Relaxed structures: P21/c ZrO2(11-1) on P63mc CdSe(10-10)

2 cells of ZrO2(11-1) on 3 of CdSe(10-10), with [101] along [0001]; the film is strained by +4.3% and −1.3% in the plane and −1.0% along its normal. The learned potential PET-MAD placed the film on the substrate, for up to three pairs of terminations. DFT then relaxed up to 6 Å on each side of the interface, with the rest of the substrate held and the rest of the film rigid, and the same atoms of each slab alone.

The interface (36 Cd, 96 O, 36 Se and 48 Zr atoms), relaxed in r2SCAN+rVV10:
216
Lattice="0 7.0487 0 -12.9854 0 0 0 0 53.76" pbc="T T F"
Se -10.822 4.154 6.985
Se -6.494 4.154 6.985
Se -2.165 4.154 6.985
Cd -10.818 6.536 7.822
Cd -6.49 6.536 7.822
Cd -2.161 6.536 7.822
Cd -8.657 3.524 8.333
Cd -4.328 3.524 8.333
Cd 0 3.524 8.333
Se -8.656 0.805 8.453
Se -4.327 0.805 8.453
Se 0.001 0.805 8.453
Se -8.658 4.354 10.887
Se -4.329 4.354 10.887
Se -0.001 4.354 10.887
Cd -8.656 7.003 10.973
Cd -4.328 7.003 10.973
Cd 0.001 7.003 10.973
Se -10.821 0.87 12.165
Se -6.493 0.87 12.165
Se -2.164 0.87 12.165
Cd -10.821 3.523 12.165
Cd -6.493 3.523 12.165
Cd -2.164 3.523 12.165
Se -10.821 4.394 14.664
Se -6.493 4.394 14.664
Se -2.164 4.394 14.664
Cd -10.821 7.047 14.664
Cd -6.493 7.047 14.664
Cd -2.164 7.047 14.664
Se -8.657 0.87 15.914
Se -4.329 0.87 15.914
Se 0 0.87 15.914
Cd -8.657 3.523 15.914
Cd -4.329 3.523 15.914
Cd 0 3.523 15.914
Se -8.657 4.394 18.413
Se -4.329 4.394 18.413
Se 0 4.394 18.413
Cd -8.657 7.047 18.413
Cd -4.329 7.047 18.413
Cd 0 7.047 18.413
Se -10.821 0.87 19.662
Se -6.493 0.87 19.662
Se -2.164 0.87 19.662
Cd -10.821 3.523 19.662
Cd -6.493 3.523 19.662
Cd -2.164 3.523 19.662
Se -10.821 4.394 22.161
Se -6.493 4.394 22.161
Se -2.164 4.394 22.161
Cd -10.821 7.047 22.161
Cd -6.493 7.047 22.161
Cd -2.164 7.047 22.161
Se -4.338 0.939 23.282
Se -12.973 0.87 23.359
Se -8.67 0.855 23.447
Cd -8.658 3.497 23.358
Cd -0.01 3.512 23.4
Cd -4.322 3.587 23.491
Cd -4.314 0.044 25.745
Cd -0.047 7.024 25.839
Se -12.685 4.385 25.868
Se -8.647 4.415 25.883
Cd -8.656 0.048 25.975
Se -4.347 4.45 26.017
Se -2.191 1.218 26.692
Cd -1.957 3.934 27.036
Se -6.407 0.759 27.104
Cd -10.59 3.125 27.092
Cd -6.585 3.356 27.05
Se -10.921 0.498 27.329
O -8.763 2.523 28.715
O -2.025 5.843 28.698
O -1.256 3.021 29.125
O -10.938 4.236 29.152
O -6.619 4.096 29.299
O -7.867 6.33 29.348
Zr -2.264 0.706 29.417
O -4.398 0.761 29.414
Zr -8.785 4.383 29.635
O -0.195 0.722 29.762
Zr -5.829 6.245 29.76
Zr -12.345 2.733 29.935
O -4.307 4.725 29.873
Zr -11.711 6.366 30.05
Zr -8.762 1.084 30.123
Zr -5.148 2.725 30.098
Zr -2.263 4.557 30.237
O -10.789 1.326 30.31
O -6.619 1.29 30.599
O -0.03 4.826 30.655
O -3.182 2.572 30.774
O -9.829 5.992 30.789
O -2.455 6.571 31.131
O -8.741 3.168 31.198
O -6.143 6.022 31.741
O -12.729 2.588 31.857
O -5.444 3.093 32.138
O -11.954 6.628 32.218
O -8.585 0.822 32.331
O -2.078 4.358 32.406
Zr -6.43 1.037 32.708
Zr -12.893 4.607 32.765
O -4.401 0.831 32.906
O -10.864 4.338 32.927
Zr -9.922 6.348 32.946
Zr -3.406 2.792 32.954
Zr -9.339 2.95 33.13
Zr -2.858 6.468 33.099
O -1.923 1.379 33.187
O -8.403 4.938 33.218
Zr -6.396 4.697 33.346
Zr -12.893 1.165 33.366
O -10.698 1.412 33.737
O -4.225 4.932 33.73
O -7.321 2.646 33.853
O -0.856 6.187 33.878
O -0.137 3.191 34.245
O -6.63 6.716 34.245
O -3.769 2.682 34.956
O -10.262 6.206 34.956
O -9.543 3.221 35.346
O -3.05 6.746 35.346
O -12.693 0.927 35.464
O -6.201 4.452 35.464
Zr -10.5 1.162 35.854
Zr -4.007 4.686 35.854
O -8.484 0.95 36.068
Zr -7.557 2.913 36.098
O -1.992 4.474 36.068
Zr -1.065 6.437 36.098
Zr -0.457 3.049 36.238
Zr -6.949 6.574 36.238
O -6.022 1.489 36.269
O -12.515 5.013 36.269
Zr -4.006 1.275 36.481
Zr -10.499 4.8 36.481
O -1.812 1.508 36.869
O -8.305 5.033 36.869
O -11.46 2.74 36.992
O -4.967 6.264 36.992
O -4.24 3.281 37.381
O -10.733 6.806 37.381
O -7.873 2.772 38.092
O -1.38 6.296 38.092
O -0.661 3.311 38.482
O -7.153 6.835 38.482
O -3.811 1.017 38.6
O -10.304 4.542 38.6
Zr -1.617 1.252 38.99
Zr -8.11 4.776 38.99
O -12.587 1.04 39.205
Zr -11.661 3.003 39.234
O -6.095 4.564 39.205
Zr -5.168 6.527 39.234
O -10.125 1.579 39.405
Zr -4.56 3.139 39.374
O -3.633 5.103 39.405
Zr -11.052 6.663 39.374
Zr -8.11 1.365 39.617
Zr -1.617 4.889 39.617
O -5.915 1.598 40.005
O -12.408 5.123 40.005
O -2.578 2.829 40.128
O -9.07 6.354 40.128
O -8.343 3.371 40.517
O -1.851 6.895 40.517
O -11.976 2.862 41.228
O -5.483 6.386 41.228
O -4.764 3.401 41.618
O -11.256 6.925 41.618
O -7.9 1.115 41.721
O -1.407 4.639 41.721
Zr -5.723 1.36 42.117
Zr -12.216 4.884 42.117
O -3.726 1.142 42.338
O -10.219 4.666 42.338
Zr -2.754 3.113 42.351
Zr -9.247 6.638 42.351
O -1.234 1.679 42.513
Zr -8.713 3.231 42.527
O -7.727 5.203 42.513
Zr -2.22 6.756 42.527
Zr -12.191 1.466 42.739
Zr -5.699 4.99 42.739
O -10.008 1.685 43.139
O -3.515 5.209 43.139
O -6.687 2.943 43.283
O -0.195 6.468 43.283
O -12.527 3.497 43.666
O -6.034 7.021 43.666
O -3.037 2.98 44.341
O -9.53 6.504 44.341
O -8.86 3.506 44.695
O -2.368 7.031 44.695
O -11.97 1.219 44.821
O -5.478 4.743 44.821
Zr -9.844 1.455 45.416
Zr -6.917 3.297 45.368
Zr -3.351 4.98 45.416
Zr -0.424 6.821 45.368
Zr -12.743 3.344 45.626
Zr -6.251 6.868 45.626
O -5.393 1.864 45.691
O -11.886 5.388 45.691
O -7.798 1.347 45.781
O -1.306 4.872 45.781
Zr -3.32 1.748 45.889
Zr -9.812 5.273 45.889
O -1.091 1.671 46.256
O -10.836 3.122 46.33
O -7.584 5.195 46.256
O -4.343 6.647 46.33
O -3.507 3.507 46.782
O -10 7.031 46.782

The strained slab of P21/c ZrO2(11-1) alone (96 O and 48 Zr atoms), relaxed in r2SCAN+rVV10:
144
Lattice="0 7.0487 0 -12.9854 0 0 0 0 32" pbc="T T F"
O -8.609 2.543 6.963
O -2.116 6.068 6.964
O -1.286 2.923 7.409
O -7.779 6.447 7.409
O -4.514 0.857 7.482
O -11.007 4.382 7.482
Zr -2.307 0.794 7.847
Zr -8.8 4.318 7.847
O -0.222 0.665 8.036
O -10.804 1.18 7.974
O -6.715 4.189 8.036
O -4.311 4.704 7.974
Zr -12.354 2.703 8.107
Zr -5.861 6.227 8.107
Zr -8.754 1.087 8.325
Zr -2.261 4.611 8.326
Zr -5.195 2.761 8.363
Zr -11.688 6.285 8.363
O -6.621 1.292 8.91
O -0.128 4.816 8.91
O -3.246 2.546 9.044
O -9.738 6.071 9.044
O -9.068 3.077 9.4
O -2.575 6.601 9.4
O -12.568 2.545 10.068
O -6.075 6.069 10.068
O -5.426 3.099 10.445
O -11.918 6.623 10.445
O -8.588 0.841 10.604
O -2.095 4.365 10.604
Zr -6.413 1.053 10.997
Zr -12.906 4.577 10.996
O -4.384 0.839 11.222
Zr -3.395 2.812 11.208
O -10.877 4.364 11.222
Zr -9.887 6.336 11.208
O -1.89 1.385 11.396
Zr -9.354 2.936 11.387
O -8.383 4.909 11.396
Zr -2.861 6.46 11.387
Zr -12.876 1.162 11.619
Zr -6.383 4.686 11.619
O -10.701 1.402 12.008
O -4.208 4.926 12.008
O -7.333 2.654 12.117
O -0.84 6.179 12.117
O -0.132 3.184 12.508
O -6.625 6.708 12.508
O -3.765 2.674 13.219
O -10.258 6.199 13.219
O -9.538 3.214 13.609
O -3.046 6.738 13.609
O -12.689 0.92 13.727
O -6.196 4.444 13.727
Zr -10.495 1.155 14.117
Zr -4.002 4.679 14.117
O -8.48 0.943 14.332
O -1.987 4.467 14.332
Zr -7.553 2.906 14.361
Zr -1.06 6.43 14.361
O -6.018 1.482 14.532
Zr -0.452 3.042 14.501
O -12.51 5.006 14.532
Zr -6.945 6.566 14.501
Zr -4.002 1.268 14.744
Zr -10.495 4.792 14.744
O -1.808 1.501 15.132
O -8.3 5.025 15.132
O -11.456 2.732 15.255
O -4.963 6.256 15.255
O -4.236 3.274 15.644
O -10.728 6.798 15.644
O -7.868 2.764 16.355
O -1.375 6.289 16.355
O -0.656 3.304 16.745
O -7.149 6.828 16.745
O -3.806 1.01 16.863
O -10.299 4.534 16.863
Zr -1.613 1.244 17.253
Zr -8.105 4.769 17.253
O -12.583 1.032 17.468
Zr -11.656 2.995 17.497
O -6.09 4.557 17.468
Zr -5.163 6.52 17.497
Zr -4.555 3.132 17.637
Zr -11.048 6.656 17.637
O -10.121 1.571 17.668
O -3.628 5.096 17.668
Zr -8.105 1.357 17.88
Zr -1.612 4.882 17.88
O -5.911 1.591 18.268
O -12.403 5.115 18.268
O -2.573 2.822 18.391
O -9.066 6.346 18.391
O -8.339 3.363 18.78
O -1.846 6.888 18.78
O -11.971 2.854 19.491
O -5.479 6.378 19.491
O -4.759 3.393 19.881
O -11.252 6.918 19.881
O -7.895 1.107 19.984
O -1.403 4.632 19.984
Zr -5.719 1.353 20.38
Zr -12.211 4.877 20.38
O -3.722 1.134 20.601
Zr -2.749 3.106 20.614
O -10.214 4.659 20.601
Zr -9.242 6.63 20.614
O -1.229 1.671 20.776
Zr -8.709 3.224 20.79
O -7.722 5.195 20.776
Zr -2.216 6.748 20.79
Zr -12.187 1.458 21.002
Zr -5.694 4.983 21.002
O -10.004 1.677 21.402
O -3.511 5.202 21.402
O -6.683 2.936 21.546
O -0.19 6.46 21.546
O -12.522 3.489 21.93
O -6.029 7.013 21.93
O -3.032 2.972 22.604
O -9.525 6.496 22.604
O -8.856 3.499 22.958
O -2.363 7.023 22.958
O -11.966 1.211 23.084
O -5.473 4.735 23.084
Zr -6.912 3.289 23.631
Zr -0.42 6.814 23.631
Zr -9.839 1.448 23.678
Zr -3.346 4.972 23.678
Zr -12.739 3.336 23.889
Zr -6.246 6.861 23.889
O -7.794 1.34 24.044
O -5.389 1.856 23.954
O -1.301 4.864 24.044
O -11.881 5.381 23.954
Zr -3.315 1.741 24.152
Zr -9.808 5.265 24.152
O -1.087 1.663 24.519
O -7.579 5.188 24.519
O -10.831 3.115 24.593
O -4.338 6.639 24.593
O -3.502 3.499 25.045
O -9.995 7.024 25.045
